Relaxed structures from a DFT study of the aqueous cleavage of the Si-C bond of Si(OH)3-CH2Cl (a cluster model of a low-k film, as made or after a plasma) by water; 3 further explicit waters

They can include metastable forms and fragments. Learned potentials proposed many of the starting structures.

The reactants' complex (1 C, 1 Cl, 13 H, 7 O and 1 Si atoms, singlet), relaxed in B3LYP-D4 in a continuum of water:
23
pbc="F F F"
O 0.547 -0.339 1.437
Si -0.8 -0.982 0.759
O -2.17 -0.246 1.255
O -0.719 -0.892 -0.878
C -0.972 -2.75 1.354
Cl 0.404 -3.787 0.759
O -2.176 2.411 0.898
O -0.08 2.87 -0.792
O 2.004 1.109 -0.335
O 1.76 -0.995 -2.083
H 0.681 2.255 -0.664
H -2.217 0.745 1.152
H 0.152 -0.99 -1.328
H -0.962 -2.816 2.451
H -1.896 -3.216 0.987
H -1.974 2.888 1.718
H -1.406 2.591 0.299
H -0.365 2.726 -1.708
H 1.132 0.229 0.878
H 2.901 1.435 -0.164
H 2.087 0.417 -1.033
H 1.782 -0.87 -3.046
H 2.285 -1.794 -1.916

The products' complex (1 C, 1 Cl, 13 H, 7 O and 1 Si atoms, singlet), relaxed in B3LYP-D4 in a continuum of water:
23
pbc="F F F"
O 2.227 1.186 0.93
Si 0.811 1.683 0.307
O 0.836 3.308 0.127
O 0.645 0.886 -1.136
C -2.939 0.011 -1.092
Cl -2.383 1.288 -2.252
O -1.051 -1.186 1.625
O 0.491 -1.865 -0.577
O -0.486 1.43 1.257
O 2.69 -1.464 1.035
H 1.554 3.709 -0.384
H -0.564 -1.578 0.864
H -0.168 1.074 -1.641
H -2.189 -0.786 -1.089
H -3.908 -0.356 -1.447
H -0.613 -1.54 2.413
H -3.024 0.475 -0.104
H 0.329 -2.498 -1.293
H 2.435 0.212 0.973
H 3.526 -1.714 0.612
H -0.732 0.484 1.442
H 1.985 -1.781 0.423
H 0.528 -0.976 -0.992

An intermediate (1 C, 1 Cl, 13 H, 7 O and 1 Si atoms, singlet), relaxed in B3LYP-D4 in a continuum of water:
23
pbc="F F F"
O -1.76 -0.265 2.493
Si -0.53 -0.411 1.307
O -1.219 0.58 0.131
O 0.648 0.235 2.3
C -0.607 -2.272 0.934
Cl -2.202 -3.074 1.315
O -0.032 1.863 -1.951
O 1.055 -0.513 0.042
O 0.464 -0.787 -2.578
O 2.253 1.863 -0.413
H -2.547 -0.81 2.353
H -2.075 0.944 0.402
H 0.307 0.464 3.176
H 0.152 -2.811 1.519
H -0.429 -2.484 -0.127
H 0.298 0.181 -2.639
H -0.557 1.483 -1.201
H -0.579 2.56 -2.342
H 1.573 0.337 0.001
H 1.247 -0.948 -3.127
H 0.842 -0.721 -0.908
H 1.5 2.091 -1.007
H 2.198 2.496 0.32

An intermediate (1 C, 1 Cl, 13 H, 7 O and 1 Si atoms, singlet), relaxed in B3LYP-D4 in a continuum of water:
23
pbc="F F F"
O 1.528 -0.757 0.339
Si 0.846 0.819 0.343
O -0.539 1.084 -0.658
O 1.442 2.031 1.37
C 2.087 1.505 -1.01
Cl 2.047 0.579 -2.605
O -0.312 0.261 1.574
O -0.216 -2.653 -0.565
O -2.798 -0.612 1.484
O -2.079 -0.933 -0.938
H 2.312 -0.853 -0.222
H -0.341 1.498 -1.511
H 0.991 2.077 2.226
H 3.134 1.45 -0.68
H 1.877 2.547 -1.286
H -1.884 -0.21 1.605
H 0.121 -0.211 2.299
H 0.161 -3.038 -1.372
H 0.474 -2.024 -0.223
H -3.429 0.11 1.625
H -2.537 -0.886 -0.017
H -1.395 -1.699 -0.862
H -1.489 -0.085 -0.916
